Relaxed structures from a DFT study of an O vacancy holding one H in amorphous In-Ga oxide (In:Ga = 1:2)

They can include metastable forms and reference structures, such as a clean host or a free molecule. Learned potentials proposed many of the starting structures, and made any amorphous part.

A periodic cell (Ga48HIn24O107, net moment 1 μB), relaxed in HSE06:
180
Lattice="13.0356 0 0 0 13.0356 0 0 0 13.0356" pbc="T T T"
Ga 10.946 0.556 0.112
O 3.825 2.803 0.117
O 1.125 6.398 0.088
O 6.481 4.62 0.22
O 11.467 2.313 0.386
Ga 0.049 3.233 0.366
O 6.171 8.721 0.417
O 4.317 10.856 0.424
O 3.892 5.656 0.696
Ga 9.995 9.765 0.749
O 8.783 8.283 0.763
In 2.803 1.083 0.916
Ga 4.805 4.09 0.958
O 3.285 8.477 1.007
Ga 7.973 4.066 1.251
In 2.379 10.426 1.312
In 5.676 12.197 1.285
O 7.318 2.301 1.388
O 0.489 9.425 1.459
In 10.32 6.897 1.626
O 10.961 12.682 1.707
O 0.863 4.006 1.796
Ga 0.915 5.885 1.836
O 8.884 10.775 1.805
O 1.511 12.519 1.771
O 9.096 5.268 2.061
In 7.373 9.268 2.072
In 4.121 7.06 2.243
O 10.901 8.861 2.168
O 4.354 0.377 2.256
O 12.231 6.199 2.348
O 7.58 13.008 2.511
Ga 9.344 12.367 2.622
O 4.794 3.733 2.749
O 6.093 10.791 2.802
O 2.247 1.844 2.877
In 12.776 12.829 2.856
O 5.898 6.166 3.033
O 2.275 6.304 3.004
Ga 12.49 9.249 2.989
O 12.476 1.812 3.122
Ga 7.726 1.818 3.168
O 2.975 10.71 3.31
Ga 0.89 3.034 3.416
O 7.541 3.766 3.405
O 9.551 1.589 3.594
O 4.914 8.423 3.613
In 2.786 12.746 3.555
Ga 4.603 10.157 3.807
O 12.602 10.945 3.751
O 7.81 8.342 3.86
Ga 8.817 5.14 3.959
In 3.85 2.518 4.14
Ga 5.932 4.59 4.06
O 10.008 6.71 4.053
Ga 11.11 2.563 4.171
In 12.039 6.128 4.424
Ga 6.277 7.39 4.427
O 12.926 8.095 4.371
In 6.912 12.022 4.405
O 12.576 3.934 4.482
O 9.343 12.159 4.462
O 2.194 3.767 4.703
Ga 2.599 5.584 4.687
O 7.106 1.008 4.808
O 10.007 4.004 4.84
O 0.998 12.872 4.824
Ga 9.351 8.238 4.885
O 7.361 5.821 5.144
O 3.509 0.743 5.188
O 4.248 6.03 5.244
O 5.378 3.321 5.331
O 5.144 11.093 5.287
O 10.498 9.59 5.386
Ga 0.445 11.192 5.372
Ga 9.242 0.827 5.492
O 1.097 6.096 5.644
O 7.626 10.487 5.638
O 11.071 1.401 5.706
O 1.585 9.84 5.836
Ga 0.979 8.001 5.933
Ga 9.366 10.974 6.023
O 5.908 8.132 6.177
Ga 1.968 0.804 6.31
O 11.613 5.668 6.42
O 8.549 2.287 6.528
In 0.301 4.25 6.468
In 6.449 2.062 6.574
Ga 6.074 9.98 6.591
O 0.672 2.092 6.704
Ga 9.742 3.643 6.663
O 8.995 7.614 6.655
O 2.813 7.925 6.727
O 12.38 11.249 6.844
Ga 4.468 7.057 6.851
O 9.193 12.602 6.929
Ga 7.497 6.227 7.041
Ga 11.476 9.671 7.241
Ga 12.032 1.54 7.26
O 12.654 8.226 7.3
Ga 2.775 9.717 7.278
O 2.075 12.182 7.27
Ga 10.34 6.451 7.431
O 6.157 0.16 7.451
O 3.327 1.497 7.546
O 8.976 5.104 7.47
O 5.724 5.735 7.486
O 11.296 3.258 7.696
O 4.457 10.442 7.683
In 4.169 12.613 7.727
O 9.752 10.078 7.779
O 7.074 10.167 8.249
Ga 8.502 8.837 8.393
O 6.227 3.014 8.48
O 0.662 4.668 8.471
In 7.888 12.492 8.509
O 3.448 4.333 8.565
O 7.488 7.292 8.63
In 0.506 11.551 8.635
O 12.18 0.5 8.772
Ga 5.286 4.551 8.809
O 4.521 7.875 8.778
O 1.893 9.624 8.926
Ga 3.033 2.509 8.95
O 8.668 1.363 9.263
O 12.111 10.045 9.269
In 0.122 8.14 9.382
In 11.952 4.29 9.497
Ga 2.1 5.255 9.453
O 1.892 7.043 9.606
Ga 6.008 7.328 9.736
In 5.514 10.505 9.736
Ga 7.555 2.71 9.774
O 4.241 12.3 9.801
O 9.585 8.458 9.94
O 1.534 2.596 10.032
Ga 3.143 8.413 9.963
In 10.463 0.729 10.054
O 9.447 11.925 10.136
O 12.052 6.308 10.151
O 1.423 12.423 10.228
O 8.024 4.354 10.292
O 5.575 5.599 10.35
O 6.813 12.111 10.294
O 4.106 2.353 10.435
O 11.344 2.626 10.594
In 10.485 10.2 10.602
In 0.407 1.07 10.814
H 10.176 4.775 10.829
In 9.814 6.586 10.831
O 6.355 8.834 10.763
O 3.811 9.998 10.938
In 5.199 0.628 11.115
O 2.473 4.831 11.247
O 6.749 2.036 11.316
Ga 2.787 11.638 11.255
Ga 6.977 5.132 11.535
O 0.081 8.277 11.498
O 11.822 0.072 11.614
Ga 2.782 3.012 11.608
O 3.78 7.609 11.566
O 7.888 6.759 11.652
Ga 8.111 11.974 11.652
Ga 12.593 6.498 12.046
Ga 10.655 3.537 12.136
O 8.592 10.224 12.084
O 3.457 0.092 12.215
Ga 7.569 8.54 12.217
O 12.303 4.518 12.305
O 9.217 0.454 12.398
Ga 2.844 6.29 12.382
O 1.555 10.723 12.404
O 11.309 10.209 12.546
O 1.284 2.091 12.604
O 10.887 6.867 12.649
Ga 4.452 9.104 12.706
Ga 0.075 9.663 12.691
O 6.726 12.894 12.723
Ga 7.794 1.628 12.785
O 8.965 3.348 12.795

A periodic cell (Ga48HIn24O107, charge -1), relaxed in r2SCAN:
180
Lattice="13.0356 0 0 0 13.0356 0 0 0 13.0356" pbc="T T T"
Ga 10.969 0.417 0.112
O 3.857 2.768 0.128
O 1.147 6.429 0.136
O 6.468 4.596 0.272
O 6.229 8.67 0.365
O 4.381 10.839 0.429
O 11.517 2.145 0.478
Ga 0.068 3.153 0.494
O 3.887 5.63 0.714
O 8.844 8.274 0.712
Ga 10.02 9.789 0.779
In 2.819 1.06 0.941
Ga 4.795 4.066 0.999
O 3.32 8.458 0.972
Ga 7.943 4.047 1.324
In 2.426 10.417 1.285
In 5.718 12.202 1.303
O 7.256 2.273 1.402
In 10.361 6.85 1.494
O 0.525 9.436 1.456
O 10.984 12.576 1.721
O 1.537 12.491 1.775
O 0.956 3.972 1.86
Ga 0.942 5.852 1.859
O 8.918 10.73 1.907
In 7.383 9.232 2.021
O 9.099 5.278 2.051
O 10.949 8.804 2.131
In 4.128 7.046 2.245
O 4.383 0.368 2.305
O 12.239 6.159 2.329
O 7.587 12.976 2.508
Ga 9.367 12.363 2.66
O 4.769 3.737 2.797
O 6.106 10.75 2.804
O 2.263 1.792 2.941
In 12.797 12.812 2.866
O 5.923 6.16 3
O 2.289 6.296 3.037
Ga 12.517 9.227 2.976
O 12.499 1.806 3.112
Ga 7.713 1.794 3.173
O 2.984 10.666 3.304
O 7.538 3.761 3.386
O 9.556 1.54 3.544
Ga 0.925 3.008 3.482
In 2.804 12.699 3.591
O 4.872 8.387 3.665
O 7.793 8.33 3.825
Ga 4.617 10.133 3.812
O 12.566 10.922 3.753
Ga 8.827 5.159 3.943
Ga 5.923 4.608 4.095
O 10.011 6.707 4.051
In 3.883 2.462 4.186
Ga 11.11 2.534 4.154
In 12.048 6.131 4.411
Ga 6.276 7.377 4.42
O 12.967 8.083 4.36
In 6.938 11.984 4.41
O 12.582 3.92 4.489
O 9.34 12.134 4.501
Ga 2.633 5.559 4.716
O 7.097 0.992 4.813
O 2.222 3.737 4.763
O 9.997 3.976 4.799
Ga 9.335 8.251 4.844
O 0.995 12.837 4.827
O 7.328 5.774 5.128
O 4.298 6.008 5.245
O 3.537 0.676 5.251
O 5.162 11.071 5.291
O 5.39 3.316 5.366
O 10.521 9.554 5.41
Ga 0.397 11.166 5.378
Ga 9.256 0.793 5.511
O 11.087 1.329 5.656
O 1.132 6.093 5.666
O 7.653 10.456 5.667
O 1.605 9.864 5.794
Ga 1.049 8.003 5.917
Ga 9.399 10.93 6.077
O 5.963 8.101 6.196
Ga 1.953 0.775 6.329
O 11.586 5.672 6.394
O 8.564 2.276 6.512
In 0.297 4.229 6.47
In 6.473 2.076 6.609
Ga 9.731 3.666 6.635
O 8.884 7.604 6.553
Ga 6.094 9.957 6.609
O 0.643 2.037 6.66
O 2.893 7.999 6.677
Ga 4.486 7.068 6.877
O 12.353 11.225 6.867
Ga 7.467 6.257 7.022
O 9.238 12.575 6.968
Ga 12.003 1.526 7.251
Ga 10.29 6.532 7.297
O 12.795 8.244 7.311
Ga 11.517 9.602 7.31
Ga 2.777 9.798 7.258
O 2.087 12.147 7.283
O 8.98 5.139 7.441
O 6.174 0.177 7.475
O 5.702 5.739 7.523
O 3.282 1.521 7.575
O 11.228 3.204 7.654
O 4.489 10.475 7.682
In 4.176 12.649 7.728
O 9.773 9.998 7.829
O 7.098 10.181 8.274
O 6.263 3.099 8.503
O 0.527 4.459 8.457
H 10.737 7.4 8.495
Ga 8.485 8.853 8.536
In 7.901 12.486 8.531
O 3.312 4.397 8.622
O 7.561 7.236 8.676
In 0.492 11.559 8.659
O 12.174 0.504 8.783
Ga 5.151 4.552 8.827
O 4.66 7.958 8.772
O 1.941 9.689 8.934
Ga 2.972 2.58 8.956
O 8.651 1.388 9.256
O 12.121 9.997 9.287
O 2.079 7.074 9.369
In 0.272 8.136 9.415
In 11.646 4.459 9.471
Ga 1.746 5.277 9.589
In 5.519 10.507 9.734
Ga 7.59 2.773 9.785
Ga 6.069 7.295 9.788
O 4.231 12.31 9.81
Ga 3.239 8.405 9.93
In 10.449 0.755 10.067
O 1.544 2.605 10.123
O 9.448 11.919 10.134
O 9.377 8.491 10.187
O 1.431 12.456 10.231
O 12.949 6.021 10.302
O 6.803 12.137 10.311
O 4.127 2.4 10.413
O 8.172 4.365 10.438
O 5.594 5.556 10.365
In 9.659 6.289 10.64
In 10.496 10.171 10.641
O 11.264 2.66 10.668
In 0.386 1.093 10.843
O 6.407 8.85 10.758
O 3.839 9.989 10.953
In 5.206 0.673 11.112
Ga 2.808 11.654 11.225
O 6.767 2.109 11.33
O 2.465 4.839 11.299
O 3.831 7.58 11.546
O 0.031 8.303 11.515
O 11.828 0.003 11.588
Ga 2.795 3.023 11.628
Ga 6.943 5.093 11.592
O 7.837 6.713 11.653
Ga 8.114 12 11.66
Ga 12.63 6.444 12.076
Ga 7.684 8.535 12.148
O 3.481 0.085 12.228
O 8.599 10.299 12.184
Ga 10.703 3.389 12.31
O 9.232 0.455 12.403
Ga 2.86 6.299 12.398
O 1.582 10.733 12.384
O 10.85 6.753 12.482
O 12.209 4.47 12.587
O 11.329 10.28 12.586
O 1.297 2.057 12.668
Ga 4.517 9.087 12.686
Ga 0.088 9.691 12.693
O 6.727 12.945 12.722
Ga 7.8 1.639 12.801
O 8.989 3.323 12.887

A periodic cell (Ga48HIn24O107, charge -1), relaxed in HSE06:
180
Lattice="13.0356 0 0 0 13.0356 0 0 0 13.0356" pbc="T T T"
Ga 10.965 0.435 0.121
O 3.839 2.778 0.131
O 1.147 6.413 0.137
O 6.471 4.583 0.259
O 6.242 8.711 0.343
O 4.359 10.842 0.426
O 11.516 2.158 0.483
Ga 0.068 3.154 0.47
O 3.89 5.633 0.72
O 8.85 8.275 0.706
Ga 10.032 9.776 0.769
In 2.818 1.061 0.94
Ga 4.795 4.067 0.993
O 3.335 8.471 1.009
Ga 7.947 4.039 1.317
In 2.422 10.42 1.304
In 5.699 12.191 1.292
O 7.277 2.261 1.408
In 10.361 6.846 1.491
O 0.53 9.441 1.465
O 10.989 12.596 1.73
O 1.531 12.5 1.785
O 0.921 3.964 1.857
Ga 0.928 5.839 1.857
O 8.941 10.717 1.903
O 9.093 5.282 2.042
In 7.398 9.241 2.002
O 10.965 8.793 2.115
O 4.372 0.354 2.281
O 12.235 6.161 2.335
In 4.101 7.038 2.265
O 7.605 12.965 2.515
Ga 9.378 12.343 2.665
O 4.792 3.712 2.783
O 6.116 10.75 2.782
O 2.264 1.803 2.924
In 12.802 12.808 2.875
O 5.888 6.152 3.009
O 2.273 6.279 3.037
Ga 12.519 9.227 2.98
Ga 7.731 1.78 3.176
O 12.497 1.789 3.155
O 3.006 10.695 3.303
O 7.554 3.756 3.374
Ga 0.913 3.005 3.48
O 9.56 1.544 3.576
In 2.803 12.719 3.586
O 4.867 8.388 3.658
O 7.788 8.322 3.796
Ga 4.63 10.136 3.796
O 12.578 10.92 3.759
Ga 8.835 5.157 3.935
O 10.011 6.706 4.034
Ga 5.943 4.588 4.074
In 3.866 2.489 4.18
Ga 11.11 2.53 4.184
In 12.043 6.14 4.407
Ga 6.274 7.378 4.403
O 12.969 8.082 4.364
In 6.951 11.975 4.397
O 12.577 3.925 4.498
O 9.351 12.13 4.503
O 2.216 3.74 4.737
Ga 2.609 5.558 4.723
O 7.116 0.975 4.819
O 9.99 3.977 4.812
Ga 9.327 8.247 4.825
O 1.003 12.829 4.831
O 7.323 5.772 5.106
O 3.515 0.713 5.233
O 5.402 3.304 5.346
O 4.265 6.006 5.257
O 5.184 11.069 5.27
O 10.507 9.547 5.408
Ga 0.409 11.163 5.385
Ga 9.245 0.789 5.515
O 7.653 10.447 5.646
O 11.069 1.343 5.695
O 1.117 6.091 5.674
O 1.607 9.859 5.812
Ga 1.037 8.002 5.932
Ga 9.387 10.919 6.075
O 5.951 8.106 6.176
Ga 1.952 0.785 6.331
O 11.582 5.699 6.385
O 8.55 2.271 6.523
In 0.252 4.247 6.484
O 8.876 7.585 6.513
In 6.467 2.073 6.604
Ga 9.714 3.659 6.642
Ga 6.096 9.96 6.595
O 0.64 2.05 6.657
O 2.881 7.988 6.69
Ga 4.481 7.069 6.855
O 12.369 11.209 6.877
Ga 7.469 6.266 6.999
O 9.198 12.561 6.962
Ga 12.011 1.548 7.268
Ga 10.269 6.535 7.282
O 12.796 8.248 7.331
Ga 11.514 9.599 7.318
Ga 2.787 9.777 7.266
O 2.084 12.167 7.293
O 8.971 5.14 7.431
O 6.153 0.202 7.502
O 5.707 5.761 7.523
O 3.281 1.514 7.586
O 11.228 3.231 7.654
O 4.485 10.487 7.668
O 9.77 9.987 7.819
In 4.163 12.651 7.762
O 7.088 10.186 8.26
O 6.263 3.108 8.5
O 0.52 4.459 8.466
H 10.707 7.429 8.472
In 7.892 12.518 8.537
O 3.325 4.394 8.64
O 7.573 7.256 8.649
Ga 8.479 8.875 8.56
In 0.511 11.534 8.655
O 12.173 0.521 8.794
Ga 5.163 4.567 8.82
O 4.653 7.965 8.772
O 1.944 9.685 8.935
Ga 2.987 2.581 8.961
O 8.653 1.389 9.27
O 12.122 9.996 9.294
O 2.076 7.077 9.393
In 0.28 8.142 9.425
In 11.637 4.472 9.481
Ga 1.744 5.28 9.587
In 5.529 10.503 9.729
Ga 7.58 2.769 9.792
Ga 6.08 7.304 9.75
O 4.247 12.3 9.827
Ga 3.249 8.397 9.944
In 10.457 0.768 10.069
O 1.552 2.575 10.119
O 9.467 11.931 10.143
O 9.393 8.507 10.188
O 1.429 12.412 10.242
O 12.944 6.03 10.296
O 6.818 12.121 10.308
O 4.125 2.38 10.423
O 8.16 4.352 10.448
O 5.612 5.577 10.352
In 9.678 6.311 10.647
In 10.504 10.185 10.643
O 11.216 2.688 10.656
O 6.435 8.847 10.724
In 0.419 1.058 10.838
O 3.858 9.982 10.95
In 5.203 0.662 11.122
Ga 2.819 11.635 11.248
O 6.77 2.071 11.326
O 2.459 4.828 11.294
O 0.042 8.302 11.52
O 11.83 0.048 11.596
Ga 2.793 3.013 11.624
Ga 6.952 5.113 11.588
O 3.809 7.588 11.574
O 7.861 6.72 11.651
Ga 8.122 11.998 11.66
Ga 12.636 6.444 12.07
Ga 7.69 8.545 12.134
O 3.478 0.085 12.229
O 8.611 10.3 12.179
Ga 10.696 3.391 12.309
O 9.228 0.446 12.421
Ga 2.859 6.279 12.399
O 1.594 10.722 12.403
O 10.862 6.75 12.49
O 12.206 4.465 12.568
O 11.341 10.272 12.579
O 1.295 2.051 12.66
Ga 4.508 9.088 12.706
Ga 0.098 9.682 12.701
O 6.723 12.924 12.725
Ga 7.798 1.628 12.805
O 8.989 3.315 12.891

A periodic cell (Ga48HIn24O107, charge +1), relaxed in r2SCAN:
180
Lattice="13.0356 0 0 0 13.0356 0 0 0 13.0356" pbc="T T T"
Ga 10.901 0.51 0.125
O 4 2.73 0.146
O 1.068 6.432 0.096
O 4.295 10.917 0.151
O 6.452 4.727 0.365
O 11.426 2.232 0.521
O 6.184 8.75 0.483
Ga 13.026 3.185 0.615
O 3.838 5.606 0.72
O 8.833 8.305 0.677
Ga 10.008 9.825 0.763
O 3.363 8.454 0.882
In 2.857 1.085 1.036
Ga 4.82 4.082 1.082
In 2.388 10.383 1.202
In 5.698 12.14 1.235
In 10.36 6.823 1.313
O 7.081 2.369 1.432
Ga 7.892 4.14 1.442
O 0.537 9.291 1.369
O 10.954 12.594 1.69
O 1.529 12.478 1.754
O 0.98 4.033 1.894
Ga 0.92 5.918 1.858
O 8.923 10.754 1.911
O 10.936 8.738 2.032
O 9.097 5.38 2.118
In 7.44 9.23 2.112
In 4.208 7.071 2.187
O 4.372 0.265 2.312
O 12.19 6.176 2.31
O 7.51 13.003 2.468
Ga 9.321 12.43 2.633
O 6.069 10.738 2.759
In 12.774 12.796 2.813
O 4.695 3.807 2.89
Ga 12.503 9.149 2.865
O 2.295 1.779 3
O 12.518 1.82 3.024
O 5.985 6.184 3.021
O 2.308 6.381 3.027
Ga 7.655 1.837 3.14
O 2.95 10.592 3.222
O 9.514 1.583 3.397
O 7.527 3.826 3.425
Ga 0.947 3.003 3.469
O 12.486 10.856 3.62
In 2.788 12.623 3.614
O 4.871 8.363 3.678
Ga 4.591 10.105 3.772
O 7.83 8.372 3.938
Ga 11.083 2.544 4.032
Ga 8.838 5.212 4.017
Ga 5.889 4.67 4.185
In 3.896 2.444 4.28
O 10.02 6.723 4.296
O 13.004 8.046 4.283
O 12.606 3.934 4.417
In 12.02 6.095 4.425
In 6.83 12.055 4.375
Ga 6.302 7.398 4.464
O 9.27 12.205 4.468
Ga 2.72 5.523 4.643
O 7.131 1.055 4.824
O 2.222 3.739 4.804
O 10.054 3.993 4.764
O 0.951 12.722 4.783
Ga 9.331 8.259 5.02
O 7.377 5.836 5.211
O 4.375 5.967 5.234
O 5.053 11.091 5.237
O 3.507 0.64 5.283
Ga 0.221 11.079 5.272
Ga 9.179 0.885 5.447
O 5.404 3.318 5.426
O 11.035 1.329 5.507
Ga 1.417 7.988 5.488
O 10.427 9.657 5.475
O 1.252 6.134 5.642
O 7.538 10.592 5.687
O 1.446 9.821 5.777
Ga 9.282 11.063 6.056
O 6 8.152 6.211
Ga 1.911 0.69 6.308
In 0.412 4.165 6.353
O 0.582 1.947 6.46
O 8.636 2.398 6.493
O 11.687 5.512 6.451
O 3.054 8.155 6.48
Ga 9.901 3.732 6.644
Ga 5.996 10.02 6.608
In 6.566 2.164 6.674
O 9.032 7.668 6.84
O 12.286 11.18 6.813
Ga 4.564 7.093 6.88
O 9.178 12.718 6.933
Ga 11.961 1.419 7.079
Ga 7.572 6.208 7.133
Ga 2.712 9.972 7.183
O 2.105 12.047 7.258
Ga 11.271 9.715 7.364
O 6.141 0.286 7.53
O 9.113 5.167 7.466
O 5.77 5.729 7.517
Ga 10.562 6.541 7.466
O 3.041 1.519 7.678
O 11.367 3.109 7.687
O 11.856 7.983 7.666
O 4.437 10.576 7.705
In 4.143 12.77 7.85
O 9.586 10.252 7.869
O 1.035 4.168 8.287
O 6.972 10.082 8.273
Ga 8.422 8.872 8.425
O 12.097 0.423 8.608
O 6.378 3.165 8.582
In 0.383 11.648 8.587
In 7.938 12.632 8.554
O 3.412 4.437 8.724
O 7.555 7.195 8.824
O 4.605 7.856 8.751
O 1.807 9.633 8.788
Ga 2.594 2.716 8.94
Ga 5.22 4.573 8.852
H 10.62 6.209 9.174
O 8.712 1.475 9.318
O 1.904 7.132 9.274
In 0.136 8.254 9.321
O 12.062 10.134 9.287
In 12.414 3.679 9.541
Ga 1.86 5.355 9.544
In 5.528 10.579 9.738
Ga 7.727 2.898 9.849
Ga 3.15 8.409 9.806
Ga 6.006 7.316 9.876
O 4.276 12.38 9.931
In 10.587 0.836 10.034
O 9.393 8.588 10.037
O 1.106 2.48 10.151
O 12.946 5.611 10.19
O 9.509 12.074 10.222
O 1.479 12.292 10.155
O 6.862 12.159 10.27
O 3.768 2.356 10.428
O 5.612 5.538 10.422
O 8.301 4.528 10.539
In 9.386 6.506 10.527
In 10.424 10.261 10.619
O 10.896 2.85 10.667
O 3.759 9.954 10.777
O 6.202 8.898 10.901
In 5.077 0.849 11.17
Ga 2.83 11.541 11.232
In 0.86 0.767 11.33
O 6.717 2.303 11.337
O 2.436 4.877 11.31
O 12.929 8.124 11.398
O 3.744 7.572 11.452
O 11.905 0.184 11.654
Ga 6.936 5.135 11.677
O 7.679 6.846 11.675
Ga 8.108 12.107 11.652
Ga 2.806 3.145 11.789
Ga 12.583 6.251 11.919
O 3.06 0.186 12.159
O 10.718 6.524 12.247
Ga 7.574 8.646 12.241
O 8.54 10.367 12.165
O 1.508 10.616 12.313
Ga 10.595 3.492 12.376
Ga 2.813 6.361 12.436
O 9.12 0.508 12.536
O 11.321 10.203 12.536
O 12.181 4.459 12.628
Ga 4.536 9.077 12.55
Ga 0.047 9.518 12.614
O 6.556 0.044 12.652
Ga 7.693 1.744 12.845
O 1.363 2.218 12.835
O 8.901 3.396 13.003

A periodic cell (Ga48HIn24O107, charge +1), relaxed in HSE06:
180
Lattice="13.0356 0 0 0 13.0356 0 0 0 13.0356" pbc="T T T"
Ga 10.909 0.5 0.129
O 1.07 6.413 0.097
O 4.263 10.923 0.138
O 3.997 2.741 0.158
O 6.468 4.702 0.353
O 11.45 2.218 0.518
O 6.189 8.796 0.462
Ga 13.034 3.19 0.586
O 3.858 5.622 0.717
O 8.824 8.301 0.685
Ga 10.009 9.803 0.749
O 3.375 8.478 0.923
In 2.845 1.093 1.029
Ga 4.827 4.093 1.082
In 2.374 10.389 1.212
In 5.671 12.13 1.219
In 10.357 6.817 1.313
O 7.115 2.349 1.436
Ga 7.911 4.12 1.43
O 0.53 9.305 1.369
O 10.952 12.61 1.707
O 1.511 12.496 1.759
O 0.951 4.024 1.891
Ga 0.906 5.906 1.857
O 8.936 10.738 1.901
O 10.947 8.727 2.014
O 9.107 5.368 2.11
In 7.443 9.237 2.102
In 4.181 7.069 2.206
O 4.352 0.256 2.277
O 12.188 6.184 2.318
O 7.526 12.99 2.48
Ga 9.323 12.398 2.641
O 6.072 10.745 2.736
In 12.769 12.797 2.825
O 4.711 3.794 2.883
Ga 12.5 9.154 2.864
O 2.294 1.799 2.98
O 5.956 6.183 3.028
O 2.3 6.358 3.019
Ga 7.667 1.823 3.147
O 12.509 1.806 3.072
O 2.965 10.629 3.207
O 9.512 1.592 3.447
O 7.535 3.826 3.413
Ga 0.929 3.002 3.467
O 12.494 10.858 3.627
In 2.779 12.649 3.6
O 4.868 8.372 3.666
Ga 4.596 10.114 3.752
O 7.822 8.37 3.922
Ga 8.844 5.205 4.012
Ga 11.08 2.545 4.067
Ga 5.904 4.658 4.168
In 3.876 2.47 4.275
O 10.014 6.722 4.286
O 13.01 8.051 4.279
O 12.601 3.946 4.424
In 12.013 6.111 4.421
In 6.832 12.052 4.366
Ga 6.294 7.4 4.453
O 9.281 12.199 4.475
Ga 2.709 5.524 4.646
O 7.125 1.043 4.825
O 2.21 3.745 4.789
O 10.046 3.993 4.79
O 0.956 12.721 4.786
Ga 9.318 8.253 5.013
O 7.377 5.836 5.202
O 4.356 5.968 5.242
O 5.067 11.089 5.216
O 3.487 0.669 5.255
Ga 0.233 11.081 5.277
Ga 9.171 0.88 5.447
O 5.406 3.313 5.408
O 11.02 1.345 5.546
Ga 1.415 7.995 5.49
O 10.408 9.65 5.482
O 1.254 6.145 5.638
O 7.53 10.592 5.672
O 1.461 9.826 5.772
Ga 9.264 11.057 6.063
O 5.982 8.153 6.19
Ga 1.918 0.695 6.309
In 0.396 4.187 6.353
O 11.71 5.558 6.44
O 0.592 1.957 6.47
O 8.612 2.383 6.509
O 3.044 8.156 6.486
Ga 5.991 10.017 6.593
In 6.547 2.168 6.668
Ga 9.874 3.709 6.658
O 9.033 7.661 6.831
O 12.305 11.155 6.821
Ga 4.557 7.095 6.864
O 9.136 12.711 6.931
Ga 11.976 1.439 7.091
Ga 7.576 6.201 7.123
Ga 2.715 9.967 7.187
O 2.099 12.063 7.271
Ga 11.264 9.713 7.362
O 9.121 5.17 7.457
O 5.77 5.742 7.517
Ga 10.56 6.543 7.459
O 6.119 0.322 7.563
O 3.053 1.513 7.683
O 11.37 3.13 7.684
O 11.838 7.99 7.709
O 4.432 10.595 7.692
O 9.582 10.247 7.864
In 4.133 12.77 7.893
O 1.032 4.191 8.275
O 6.946 10.029 8.253
Ga 8.422 8.866 8.416
O 12.091 0.42 8.603
O 6.384 3.183 8.582
In 0.386 11.653 8.593
In 7.93 12.701 8.562
O 3.413 4.429 8.745
O 4.584 7.845 8.746
O 7.565 7.187 8.809
O 1.811 9.628 8.787
Ga 2.602 2.713 8.94
Ga 5.222 4.587 8.85
H 10.612 6.185 9.189
O 8.728 1.491 9.347
O 1.888 7.138 9.312
In 0.14 8.282 9.329
O 12.069 10.151 9.297
In 12.422 3.675 9.53
Ga 1.849 5.356 9.545
In 5.544 10.567 9.73
Ga 6.011 7.327 9.831
Ga 3.15 8.408 9.816
Ga 7.715 2.904 9.863
In 10.605 0.828 10.043
O 9.406 8.586 10.019
O 4.306 12.377 9.954
O 1.092 2.46 10.104
O 12.953 5.578 10.21
O 6.899 12.115 10.248
O 9.535 12.079 10.234
O 1.485 12.276 10.168
O 3.756 2.339 10.439
O 5.624 5.563 10.415
In 9.406 6.519 10.542
O 8.294 4.527 10.557
In 10.424 10.257 10.609
O 10.928 2.832 10.667
O 3.776 9.957 10.765
O 6.219 8.881 10.871
In 5.065 0.848 11.19
In 0.872 0.773 11.306
O 6.719 2.257 11.335
O 2.446 4.872 11.308
Ga 2.839 11.532 11.257
O 12.936 8.122 11.397
O 3.715 7.597 11.483
Ga 8.125 12.092 11.643
O 11.925 0.197 11.662
Ga 6.94 5.168 11.676
O 7.714 6.853 11.689
Ga 2.826 3.151 11.796
Ga 12.584 6.25 11.918
O 3.059 0.193 12.162
Ga 7.57 8.652 12.23
O 8.551 10.353 12.154
O 10.73 6.548 12.255
O 1.515 10.603 12.322
Ga 10.604 3.462 12.372
Ga 2.812 6.346 12.435
O 9.124 0.486 12.545
O 11.318 10.19 12.523
O 6.554 0.012 12.646
O 12.156 4.465 12.641
Ga 4.516 9.082 12.57
Ga 0.047 9.517 12.612
Ga 7.7 1.72 12.844
O 1.37 2.232 12.802
O 8.916 3.365 12.999
